Relaxed structures from a DFT study of B on Si's site at the single Shockley stacking fault (4,2) on (0001) in SiC (P63mc)

They can include metastable forms and reference structures, such as a clean host or a free molecule. Learned potentials proposed many of the starting structures, and made any amorphous part.

A guest at one site (BC144Si143, charge -1), relaxed in r2SCAN:
288
Lattice="9.2357 -5.3322 0 0 10.6644 0 -1.5393 -0.8887 30.214" pbc="T T T"
Si 4.617 -2.666 0.001
Si 7.696 -2.666 0.001
Si 0 0 0.001
Si 3.078 0 0.001
Si 6.157 0 0.001
Si 1.539 2.666 0.001
Si 4.618 2.666 0.001
Si 7.696 2.666 0.001
Si 0 5.332 0.001
Si 3.078 5.332 0.001
Si 6.157 5.332 0.001
Si 1.539 7.998 0.001
C 4.617 -2.666 1.895
C 7.696 -2.666 1.895
C 0 0 1.895
C 3.078 0 1.895
C 6.157 0 1.895
C 1.539 2.666 1.895
C 4.618 2.666 1.895
C 7.696 2.666 1.895
C 0 5.332 1.895
C 3.078 5.332 1.895
C 6.157 5.332 1.895
C 1.539 7.998 1.895
Si 6.157 -3.555 2.524
Si 1.539 -0.889 2.524
Si 4.617 -0.889 2.524
Si 7.696 -0.889 2.524
Si 0 1.777 2.524
Si 3.078 1.777 2.524
Si 6.157 1.777 2.524
Si 1.539 4.443 2.524
Si 4.618 4.444 2.524
Si 7.696 4.444 2.524
Si 0 7.11 2.524
Si 3.078 7.11 2.524
C 6.157 -3.555 4.41
C 1.539 -0.889 4.41
C 4.617 -0.889 4.41
C 7.696 -0.889 4.41
C 0 1.777 4.41
C 3.078 1.777 4.41
C 6.157 1.777 4.41
C 1.539 4.443 4.41
C 4.618 4.444 4.41
C 7.696 4.444 4.41
C 0 7.11 4.41
C 3.078 7.11 4.41
Si 7.696 -4.444 5.042
Si 3.078 -1.777 5.042
Si 6.157 -1.778 5.043
Si 1.539 0.889 5.042
Si 4.617 0.889 5.043
Si 7.696 0.889 5.043
Si 0 3.555 5.042
Si 3.078 3.555 5.043
Si 6.157 3.555 5.042
Si 1.539 6.221 5.043
Si 4.618 6.221 5.043
Si 0 8.887 5.042
C 7.696 -4.444 6.926
C 3.078 -1.777 6.926
C 6.156 -1.778 6.927
C 1.539 0.889 6.926
C 4.617 0.889 6.927
C 7.697 0.888 6.927
C 0 3.554 6.926
C 3.079 3.554 6.927
C 6.157 3.555 6.926
C 1.539 6.221 6.927
C 4.618 6.221 6.927
C 0 8.887 6.926
Si 4.616 -2.665 7.567
Si 7.696 -2.667 7.566
Si 0 0 7.566
Si 3.078 0 7.566
Si 6.157 0 7.565
Si 1.539 2.666 7.566
Si 4.619 2.667 7.567
Si 7.696 2.666 7.566
Si 0 5.33 7.567
Si 3.078 5.332 7.565
Si 6.157 5.332 7.566
Si 1.539 7.999 7.566
C 4.614 -2.664 9.456
C 7.696 -2.667 9.454
C 0 0 9.453
C 3.078 0.001 9.454
C 6.157 0 9.452
C 1.54 2.665 9.454
C 4.621 2.668 9.456
C 7.697 2.666 9.454
C 0 5.328 9.456
C 3.078 5.332 9.453
C 6.157 5.333 9.454
C 1.538 7.998 9.454
Si 7.698 -4.444 10.091
Si 3.073 -1.774 10.095
Si 6.156 -1.778 10.086
Si 1.538 0.888 10.091
Si 4.618 0.889 10.086
Si 7.697 0.888 10.086
Si 0 3.548 10.095
Si 3.079 3.555 10.086
Si 6.163 3.558 10.094
Si 1.539 6.22 10.086
Si 4.617 6.222 10.086
Si 0 8.888 10.091
C 7.697 -4.444 11.967
C 3.067 -1.771 11.979
C 6.154 -1.777 11.967
C 1.539 0.888 11.967
C 4.619 0.89 11.967
C 7.697 0.886 11.967
C 0 3.541 11.979
C 3.081 3.555 11.967
C 6.169 3.561 11.979
C 1.538 6.218 11.967
C 4.616 6.223 11.967
C 0 8.887 11.967
Si 6.16 -3.557 12.599
Si 1.518 -0.877 12.639
Si 4.612 -0.888 12.6
Si 7.698 -0.895 12.6
Si 0 1.752 12.639
Si 3.076 1.775 12.599
Si 6.161 1.781 12.6
Si 1.537 4.438 12.6
Si 4.623 4.444 12.6
Si 7.718 4.455 12.639
Si 0 7.113 12.599
Si 3.075 7.114 12.6
C 6.156 -3.555 14.48
C 4.603 -0.884 14.482
C 7.7 -0.904 14.482
C 1.443 -0.834 14.519
C 0 1.666 14.519
C 3.08 1.778 14.48
C 6.168 1.787 14.482
C 1.536 4.428 14.482
C 4.632 4.448 14.482
C 7.792 4.498 14.519
C 0 7.108 14.48
C 3.067 7.12 14.482
Si 4.617 -2.666 15.1
Si 7.723 -2.706 15.1
B 0 0 15.102
Si 3.031 -0.004 15.1
Si 6.157 -0.001 15.102
Si 1.513 2.627 15.099
Si 4.619 2.666 15.1
Si 7.717 2.708 15.1
Si 0 5.33 15.1
Si 3.079 5.332 15.102
Si 6.205 5.328 15.1
Si 1.519 8.041 15.1
C 0 0 16.876
C 4.618 -2.666 16.99
C 7.697 -2.668 16.99
C 3.077 0 16.99
C 6.157 -0.001 16.992
C 1.539 2.664 16.99
C 4.618 2.666 16.99
C 7.698 2.666 16.99
C 0 5.331 16.99
C 3.079 5.332 16.991
C 6.159 5.332 16.99
C 1.538 7.999 16.99
Si 7.725 -4.46 17.579
Si 3.075 -1.776 17.611
Si 6.161 -1.782 17.612
Si 1.511 0.872 17.579
Si 4.613 0.887 17.612
Si 7.698 0.893 17.612
Si 0 3.55 17.611
Si 3.075 3.551 17.612
Si 6.161 3.556 17.611
Si 1.538 6.225 17.612
Si 4.623 6.219 17.612
Si 0 8.919 17.579
C 7.703 -4.447 19.498
C 3.079 -1.778 19.511
C 6.158 -1.778 19.512
C 1.533 0.885 19.498
C 4.617 0.888 19.512
C 7.697 0.889 19.512
C 0 3.555 19.511
C 3.078 3.554 19.512
C 6.157 3.554 19.512
C 1.539 6.221 19.512
C 4.619 6.22 19.512
C 0 8.894 19.498
Si 4.618 -2.666 20.129
Si 7.698 -2.672 20.123
Si 0 0 20.124
Si 3.073 0.001 20.123
Si 6.157 0 20.129
Si 1.538 2.66 20.123
Si 4.618 2.666 20.129
Si 7.7 2.67 20.123
Si 0 5.332 20.129
Si 3.079 5.332 20.129
Si 6.163 5.333 20.123
Si 1.535 8.002 20.123
C 4.618 -2.666 22.024
C 7.697 -2.668 22.021
C 0 0 22.023
C 3.077 0 22.021
C 6.157 0 22.024
C 1.539 2.664 22.021
C 4.618 2.666 22.024
C 7.698 2.667 22.021
C 0 5.332 22.024
C 3.079 5.332 22.024
C 6.159 5.333 22.021
C 1.538 7.999 22.021
Si 6.158 -3.555 22.65
Si 1.538 -0.888 22.65
Si 4.617 -0.888 22.65
Si 7.696 -0.89 22.65
Si 0 1.776 22.65
Si 3.078 1.777 22.65
Si 6.158 1.778 22.65
Si 1.539 4.442 22.65
Si 4.619 4.444 22.65
Si 7.697 4.444 22.65
Si 0 7.11 22.65
Si 3.077 7.11 22.65
C 6.157 -3.555 24.55
C 1.539 -0.889 24.55
C 4.617 -0.889 24.55
C 7.696 -0.889 24.55
C 0 1.777 24.55
C 3.078 1.777 24.55
C 6.158 1.777 24.55
C 1.539 4.443 24.55
C 4.618 4.444 24.55
C 7.696 4.443 24.55
C 0 7.109 24.55
C 3.078 7.11 24.55
Si 4.618 -2.666 25.172
Si 7.696 -2.667 25.172
Si 0 0 25.172
Si 3.078 0 25.172
Si 6.157 0 25.172
Si 1.539 2.666 25.172
Si 4.618 2.666 25.172
Si 7.696 2.666 25.172
Si 0 5.332 25.172
Si 3.078 5.332 25.172
Si 6.157 5.332 25.172
Si 1.539 7.998 25.172
C 4.618 -2.666 27.065
C 7.696 -2.666 27.065
C 0 0 27.065
C 3.078 0 27.065
C 6.157 0 27.065
C 1.539 2.666 27.065
C 4.618 2.666 27.065
C 7.696 2.666 27.065
C 0 5.332 27.065
C 3.078 5.332 27.065
C 6.157 5.332 27.065
C 1.539 7.998 27.065
Si 7.696 -4.444 27.691
Si 3.078 -1.777 27.691
Si 6.157 -1.777 27.691
Si 1.539 0.889 27.692
Si 4.618 0.889 27.691
Si 7.696 0.889 27.691
Si 0 3.555 27.691
Si 3.078 3.555 27.691
Si 6.157 3.555 27.691
Si 1.539 6.221 27.691
Si 4.618 6.221 27.691
Si 0 8.887 27.691
C 7.696 -4.444 29.582
C 3.078 -1.777 29.582
C 6.157 -1.777 29.582
C 1.539 0.889 29.582
C 4.618 0.889 29.582
C 7.696 0.889 29.582
C 0 3.555 29.582
C 3.078 3.555 29.582
C 6.157 3.555 29.582
C 1.539 6.221 29.582
C 4.617 6.221 29.582
C 0 8.887 29.582

A guest at one site (BC144Si143, charge -1), relaxed in r2SCAN:
288
Lattice="9.2357 -5.3322 0 0 10.6644 0 -1.5393 -0.8887 30.214" pbc="T T T"
C 4.618 -2.667 1.893
C 7.697 -2.667 1.893
C 0.001 -0.001 1.893
C 3.079 -0.001 1.893
C 6.158 -0.001 1.893
C 1.54 2.665 1.893
C 4.618 2.665 1.893
C 7.697 2.665 1.893
C 0.001 5.332 1.893
C 3.079 5.332 1.893
C 6.158 5.332 1.893
C 1.54 7.998 1.893
Si 6.158 -3.556 2.52
Si 1.54 -0.889 2.52
Si 4.618 -0.889 2.52
Si 7.697 -0.889 2.52
Si 0.001 1.777 2.52
Si 3.079 1.777 2.52
Si 6.158 1.777 2.52
Si 1.54 4.443 2.52
Si 4.618 4.443 2.52
Si 7.697 4.443 2.52
Si 0.001 7.109 2.52
Si 3.079 7.109 2.52
C 6.158 -3.556 4.408
C 1.54 -0.889 4.408
C 4.618 -0.889 4.409
C 7.697 -0.889 4.408
C 0.001 1.777 4.408
C 3.079 1.777 4.409
C 6.158 1.777 4.409
C 1.54 4.443 4.409
C 4.618 4.443 4.409
C 7.697 4.443 4.409
C 0.001 7.109 4.408
C 3.079 7.109 4.408
Si 7.697 -4.444 5.039
Si 3.079 -1.778 5.039
Si 6.158 -1.778 5.039
Si 1.54 0.888 5.039
Si 4.618 0.888 5.039
Si 7.697 0.888 5.039
Si 0.001 3.554 5.039
Si 3.079 3.554 5.039
Si 6.158 3.554 5.039
Si 1.54 6.22 5.039
Si 4.618 6.22 5.039
Si 0.001 8.886 5.039
C 7.697 -4.444 6.925
C 3.079 -1.778 6.925
C 6.158 -1.778 6.925
C 1.54 0.888 6.925
C 4.618 0.888 6.925
C 7.697 0.888 6.925
C 0.001 3.554 6.925
C 3.079 3.554 6.925
C 6.158 3.554 6.925
C 1.54 6.22 6.925
C 4.618 6.22 6.925
C 0.001 8.886 6.925
Si 4.618 -2.667 7.562
Si 7.697 -2.667 7.563
Si 0.001 -0.001 7.563
Si 3.079 -0.001 7.563
Si 6.158 -0.001 7.562
Si 1.54 2.665 7.563
Si 4.619 2.666 7.563
Si 7.697 2.666 7.562
Si 0.001 5.331 7.562
Si 3.079 5.331 7.562
Si 6.158 5.332 7.562
Si 1.54 7.997 7.563
C 4.618 -2.667 9.452
C 7.696 -2.666 9.454
C 0.001 -0.001 9.453
C 3.079 -0.001 9.453
C 6.157 0 9.452
C 1.54 2.665 9.453
C 4.619 2.666 9.454
C 7.697 2.666 9.452
C 0.001 5.331 9.452
C 3.079 5.331 9.452
C 6.158 5.332 9.452
C 1.54 7.997 9.454
Si 7.697 -4.444 10.086
Si 3.079 -1.778 10.086
Si 6.156 -1.777 10.086
Si 1.54 0.888 10.086
Si 4.618 0.888 10.086
Si 7.697 0.888 10.084
Si 0.001 3.554 10.086
Si 3.079 3.554 10.086
Si 6.159 3.555 10.086
Si 1.54 6.218 10.086
Si 4.618 6.22 10.084
Si 0.001 8.886 10.086
C 7.697 -4.443 11.968
C 3.078 -1.778 11.968
C 6.154 -1.776 11.97
C 1.54 0.888 11.967
C 4.618 0.889 11.968
C 7.697 0.888 11.966
C 0 3.553 11.968
C 3.08 3.553 11.968
C 6.161 3.556 11.97
C 1.54 6.216 11.97
C 4.618 6.22 11.966
C 0.002 8.886 11.968
Si 6.157 -3.555 12.602
Si 1.54 -0.888 12.607
Si 4.613 -0.886 12.61
Si 7.696 -0.889 12.602
Si 0.002 1.776 12.607
Si 3.078 1.776 12.607
Si 6.158 1.778 12.602
Si 1.54 4.436 12.61
Si 4.62 4.443 12.602
Si 7.703 4.446 12.61
Si 0.001 7.108 12.602
Si 3.079 7.108 12.602
C 6.156 -3.553 14.482
C 1.54 -0.889 14.483
C 4.607 -0.883 14.494
C 7.694 -0.889 14.482
C 0.001 1.776 14.484
C 3.079 1.776 14.483
C 6.16 1.779 14.482
C 1.54 4.43 14.495
C 4.621 4.444 14.482
C 7.708 4.449 14.495
C 0.001 7.106 14.482
C 3.078 7.106 14.482
Si 4.614 -2.662 15.115
Si 7.699 -2.668 15.113
Si 6.152 0 15.115
Si 4.616 2.664 15.113
Si 7.701 2.67 15.115
Si 0.003 5.326 15.115
Si 3.077 5.326 15.115
Si 6.164 5.333 15.115
Si 1.54 8 15.113
Si 0.021 0.011 15.154
Si 3.058 0.011 15.154
Si 1.54 2.641 15.154
C 4.606 -2.656 16.997
C 7.694 -2.665 16.993
C 6.142 0.005 16.997
C 0.097 0.055 17.033
C 2.983 0.055 17.033
C 1.54 2.555 17.033
C 4.621 2.667 16.993
C 7.709 2.676 16.997
C 0.003 5.316 16.997
C 3.076 5.316 16.997
C 6.173 5.337 16.997
C 1.54 7.994 16.993
Si 7.744 -4.445 17.619
Si 6.155 -1.777 17.62
Si 3.056 -1.737 17.619
B 1.54 0.888 17.618
Si 4.571 0.888 17.619
Si 7.697 0.888 17.621
Si 0.025 3.513 17.619
Si 3.055 3.513 17.619
Si 6.16 3.556 17.62
Si 1.54 6.217 17.62
Si 4.618 6.22 17.621
Si 0.024 8.928 17.619
C 1.54 0.888 19.401
C 7.698 -4.442 19.514
C 3.076 -1.778 19.514
C 6.156 -1.777 19.515
C 4.617 0.89 19.514
C 7.697 0.888 19.515
C -0.001 3.552 19.514
C 3.081 3.552 19.514
C 6.159 3.555 19.515
C 1.54 6.219 19.515
C 4.618 6.22 19.515
C 0.003 8.886 19.514
Si 4.613 -2.664 20.129
Si 7.699 -2.668 20.13
Si 0.029 0.016 20.094
Si 3.051 0.016 20.094
Si 6.152 0.002 20.129
Si 1.54 2.633 20.094
Si 4.617 2.665 20.13
Si 7.702 2.669 20.129
Si 0.001 5.326 20.129
Si 3.079 5.326 20.129
Si 6.163 5.335 20.129
Si 1.54 8 20.13
C 4.617 -2.666 22.024
C 7.696 -2.666 22.025
C 0.007 0.003 22.008
C 3.073 0.003 22.008
C 6.157 0 22.024
C 1.54 2.659 22.008
C 4.619 2.666 22.025
C 7.698 2.666 22.024
C 0 5.33 22.024
C 3.079 5.33 22.024
C 6.159 5.333 22.024
C 1.54 7.997 22.025
Si 6.158 -3.554 22.649
Si 1.54 -0.885 22.642
Si 4.611 -0.885 22.64
Si 7.696 -0.89 22.649
Si 0.004 1.775 22.642
Si 3.076 1.775 22.642
Si 6.158 1.778 22.649
Si 1.54 4.435 22.64
Si 4.62 4.442 22.649
Si 7.704 4.447 22.64
Si 0.002 7.108 22.649
Si 3.078 7.108 22.649
C 6.157 -3.555 24.549
C 1.54 -0.889 24.546
C 4.616 -0.888 24.545
C 7.696 -0.889 24.549
C 0.001 1.777 24.546
C 3.079 1.777 24.546
C 6.158 1.777 24.549
C 1.54 4.441 24.545
C 4.619 4.443 24.549
C 7.699 4.444 24.545
C 0.001 7.108 24.549
C 3.079 7.108 24.549
Si 4.618 -2.666 25.167
Si 7.698 -2.667 25.168
Si 0.001 0 25.167
Si 3.078 0 25.167
Si 6.156 -0.001 25.167
Si 1.54 2.664 25.167
Si 4.618 2.665 25.168
Si 7.698 2.667 25.167
Si 0.001 5.33 25.167
Si 3.079 5.33 25.167
Si 6.159 5.332 25.167
Si 1.54 7.999 25.168
C 4.618 -2.666 27.063
C 7.697 -2.667 27.063
C 0.001 -0.001 27.063
C 3.079 -0.001 27.063
C 6.157 -0.001 27.063
C 1.54 2.665 27.063
C 4.618 2.665 27.063
C 7.697 2.666 27.063
C 0.001 5.331 27.063
C 3.079 5.331 27.063
C 6.158 5.331 27.063
C 1.54 7.998 27.063
Si 7.697 -4.444 27.687
Si 3.079 -1.778 27.687
Si 6.158 -1.778 27.687
Si 1.54 0.888 27.687
Si 4.618 0.888 27.687
Si 7.697 0.888 27.686
Si 0.001 3.554 27.687
Si 3.079 3.554 27.687
Si 6.158 3.554 27.687
Si 1.54 6.22 27.687
Si 4.618 6.22 27.686
Si 0.001 8.887 27.687
C 7.697 -4.444 29.58
C 3.079 -1.778 29.58
C 6.158 -1.778 29.58
C 1.54 0.888 29.58
C 4.618 0.888 29.58
C 7.697 0.888 29.58
C 0.001 3.554 29.58
C 3.079 3.554 29.58
C 6.158 3.554 29.58
C 1.54 6.22 29.58
C 4.618 6.22 29.58
C 0.001 8.886 29.58
Si 3.079 -3.555 30.211
Si 6.158 -3.556 30.211
Si -1.539 -0.889 30.211
Si 1.54 -0.889 30.211
Si 4.618 -0.889 30.211
Si 0.001 1.777 30.211
Si 3.079 1.777 30.211
Si 6.158 1.777 30.211
Si -1.539 4.443 30.211
Si 1.54 4.443 30.211
Si 4.618 4.443 30.211
Si 0.001 7.109 30.211

A guest at one site (BC144Si143, charge -1), relaxed in r2SCAN:
288
Lattice="9.2357 -5.3322 0 0 10.6644 0 -1.5393 -0.8887 30.214" pbc="T T T"
Si 4.618 -2.666 0.005
Si 7.696 -2.666 0.005
Si 0 0 0.005
Si 3.079 0 0.005
Si 6.157 0 0.005
Si 1.539 2.666 0.005
Si 4.618 2.666 0.005
Si 7.697 2.666 0.005
Si 0 5.332 0.005
Si 3.079 5.332 0.005
Si 6.157 5.332 0.005
Si 1.539 7.998 0.005
C 4.618 -2.666 1.897
C 7.696 -2.666 1.897
C 0 0 1.897
C 3.079 0 1.897
C 6.157 0 1.897
C 1.539 2.666 1.897
C 4.618 2.666 1.897
C 7.697 2.666 1.897
C 0 5.332 1.897
C 3.079 5.332 1.897
C 6.157 5.332 1.897
C 1.539 7.998 1.897
Si 6.157 -3.555 2.529
Si 1.539 -0.889 2.528
Si 4.618 -0.889 2.528
Si 7.696 -0.889 2.528
Si 0 1.777 2.528
Si 3.079 1.777 2.527
Si 6.157 1.777 2.528
Si 1.539 4.443 2.528
Si 4.618 4.443 2.528
Si 7.697 4.443 2.528
Si 0 7.109 2.529
Si 3.079 7.109 2.528
C 6.157 -3.555 4.414
C 1.539 -0.889 4.412
C 4.618 -0.889 4.412
C 7.696 -0.889 4.412
C 0 1.777 4.412
C 3.078 1.777 4.411
C 6.157 1.777 4.412
C 1.539 4.443 4.412
C 4.618 4.443 4.412
C 7.696 4.443 4.412
C 0 7.109 4.414
C 3.078 7.109 4.412
Si 7.697 -4.444 5.047
Si 3.078 -1.777 5.046
Si 6.157 -1.777 5.047
Si 1.54 0.889 5.046
Si 4.617 0.889 5.046
Si 7.695 0.888 5.047
Si 0 3.554 5.046
Si 3.078 3.554 5.046
Si 6.157 3.554 5.046
Si 1.54 6.22 5.047
Si 4.617 6.22 5.047
Si 0 8.888 5.047
C 7.699 -4.444 6.93
C 3.078 -1.777 6.928
C 6.156 -1.776 6.93
C 1.541 0.889 6.927
C 4.616 0.889 6.927
C 7.694 0.888 6.93
C 0 3.554 6.928
C 3.078 3.553 6.927
C 6.157 3.554 6.928
C 1.54 6.219 6.93
C 4.616 6.219 6.93
C 0.001 8.889 6.93
Si 4.617 -2.667 7.567
Si 7.696 -2.665 7.567
Si 0.006 0.003 7.575
Si 3.078 0.002 7.571
Si 6.151 0.003 7.575
Si 1.541 2.665 7.571
Si 4.616 2.665 7.571
Si 7.697 2.667 7.567
Si -0.002 5.332 7.567
Si 3.078 5.325 7.575
Si 6.158 5.332 7.567
Si 1.54 7.997 7.567
C 4.616 -2.669 9.454
C 7.694 -2.664 9.454
C 0.012 0.006 9.465
C 3.078 0 9.453
C 6.145 0.006 9.465
C 1.54 2.665 9.453
C 4.617 2.665 9.453
C 7.698 2.668 9.454
C -0.003 5.332 9.454
C 3.078 5.318 9.465
C 6.16 5.332 9.454
C 1.54 7.995 9.454
Si 7.702 -4.443 10.085
Si 3.078 -1.774 10.084
Si 6.153 -1.773 10.085
Si 1.56 0.901 10.124
Si 4.596 0.901 10.124
Si 7.69 0.889 10.085
Si 3.078 3.53 10.124
Si 0.003 3.553 10.084
Si 6.154 3.553 10.084
Si 1.541 6.215 10.085
Si 4.616 6.215 10.085
Si 0.004 8.891 10.085
C 7.711 -4.439 11.966
C 3.078 -1.779 11.965
C 6.145 -1.768 11.966
C 1.635 0.944 12.003
C 4.522 0.944 12.003
C 7.681 0.893 11.966
C 3.078 3.444 12.003
C -0.001 3.555 11.965
C 6.158 3.555 11.965
C 1.542 6.205 11.966
C 4.614 6.205 11.966
C 0.011 8.897 11.966
Si 6.157 -3.555 12.586
Si 7.695 -0.889 12.585
Si 1.559 -0.846 12.584
Si 4.597 -0.846 12.584
Si 0.047 1.773 12.584
B 3.078 1.777 12.588
Si 6.109 1.773 12.584
Si 1.566 4.404 12.584
Si 4.591 4.404 12.584
Si 7.697 4.444 12.585
Si 0 7.109 12.586
Si 3.078 7.108 12.585
C 3.078 1.777 14.36
C 6.157 -3.555 14.476
C 1.54 -0.888 14.475
C 4.617 -0.888 14.475
C 7.696 -0.889 14.476
C 0.001 1.777 14.475
C 6.155 1.777 14.475
C 1.539 4.442 14.475
C 4.617 4.442 14.475
C 7.696 4.443 14.476
C 0 7.109 14.476
C 3.078 7.109 14.476
Si 4.617 -2.661 15.091
Si 7.701 -2.668 15.091
Si 0.003 0.001 15.092
Si 3.078 0.032 15.058
Si 6.154 0.001 15.092
Si 1.568 2.649 15.058
Si 4.589 2.649 15.058
Si 7.691 2.664 15.091
Si 0.004 5.328 15.091
Si 3.078 5.328 15.092
Si 6.153 5.328 15.091
Si 1.54 8.003 15.091
C 4.618 -2.665 16.987
C 7.697 -2.667 16.987
C 0 0 16.987
C 3.078 0.007 16.972
C 6.157 0 16.988
C 1.546 2.662 16.972
C 4.611 2.662 16.972
C 7.695 2.665 16.987
C 0.001 5.332 16.987
C 3.078 5.332 16.988
C 6.156 5.332 16.987
C 1.539 7.999 16.987
Si 7.696 -4.445 17.611
Si 3.078 -1.77 17.603
Si 6.158 -1.777 17.611
Si 1.543 0.89 17.605
Si 4.614 0.89 17.605
Si 7.696 0.887 17.611
Si 0.007 3.551 17.603
Si 3.078 3.55 17.605
Si 6.15 3.551 17.603
Si 1.54 6.221 17.611
Si 4.617 6.221 17.611
Si -0.001 8.887 17.611
C 7.696 -4.444 19.512
C 3.079 -1.775 19.508
C 6.158 -1.778 19.512
C 1.539 0.889 19.51
C 4.618 0.889 19.51
C 7.697 0.888 19.512
C 0.002 3.553 19.508
C 3.079 3.554 19.51
C 6.155 3.553 19.508
C 1.54 6.221 19.512
C 4.617 6.221 19.512
C -0.001 8.887 19.512
Si 4.617 -2.665 20.13
Si 7.698 -2.666 20.13
Si 0.001 0 20.13
Si 3.079 0.001 20.129
Si 6.156 0 20.13
Si 1.54 2.665 20.129
Si 4.617 2.665 20.129
Si 7.695 2.666 20.13
Si 0.001 5.331 20.13
Si 3.079 5.331 20.13
Si 6.156 5.331 20.13
Si 1.54 7.999 20.13
C 4.617 -2.666 22.024
C 7.697 -2.666 22.024
C 0 0 22.025
C 3.079 0 22.024
C 6.157 0 22.025
C 1.539 2.666 22.024
C 4.618 2.666 22.024
C 7.696 2.666 22.024
C 0 5.331 22.024
C 3.079 5.332 22.025
C 6.157 5.331 22.024
C 1.54 7.998 22.024
Si 6.157 -3.555 22.653
Si 1.54 -0.889 22.654
Si 4.618 -0.889 22.654
Si 7.696 -0.889 22.654
Si 0 1.777 22.654
Si 3.079 1.777 22.654
Si 6.157 1.777 22.654
Si 1.539 4.443 22.654
Si 4.618 4.443 22.654
Si 7.696 4.443 22.654
Si 0 7.109 22.653
Si 3.079 7.109 22.654
C 6.157 -3.555 24.551
C 1.539 -0.889 24.552
C 4.618 -0.889 24.552
C 7.696 -0.889 24.552
C 0 1.777 24.552
C 3.079 1.777 24.552
C 6.157 1.777 24.552
C 1.539 4.443 24.552
C 4.618 4.443 24.552
C 7.696 4.443 24.552
C 0 7.109 24.551
C 3.079 7.109 24.552
Si 4.618 -2.666 25.176
Si 7.696 -2.666 25.176
Si 0 0 25.176
Si 3.079 0 25.176
Si 6.157 0 25.176
Si 1.539 2.666 25.176
Si 4.618 2.666 25.176
Si 7.696 2.666 25.176
Si 0 5.332 25.176
Si 3.079 5.332 25.176
Si 6.157 5.332 25.176
Si 1.539 7.998 25.176
C 4.618 -2.666 27.067
C 7.696 -2.666 27.067
C 0 0 27.067
C 3.079 0 27.067
C 6.157 0 27.067
C 1.539 2.666 27.067
C 4.618 2.666 27.067
C 7.696 2.666 27.067
C 0 5.332 27.067
C 3.079 5.332 27.067
C 6.157 5.332 27.067
C 1.539 7.998 27.067
Si 7.696 -4.444 27.695
Si 3.079 -1.778 27.695
Si 6.157 -1.778 27.695
Si 1.539 0.889 27.695
Si 4.618 0.889 27.695
Si 7.696 0.889 27.695
Si 0 3.555 27.695
Si 3.079 3.555 27.695
Si 6.157 3.555 27.695
Si 1.539 6.221 27.695
Si 4.618 6.221 27.695
Si 0 8.887 27.695
C 7.696 -4.444 29.584
C 3.079 -1.778 29.584
C 6.157 -1.778 29.584
C 1.539 0.889 29.583
C 4.618 0.889 29.584
C 7.696 0.889 29.584
C 0 3.555 29.584
C 3.079 3.555 29.584
C 6.157 3.555 29.584
C 1.539 6.221 29.584
C 4.618 6.221 29.584
C 0 8.887 29.584
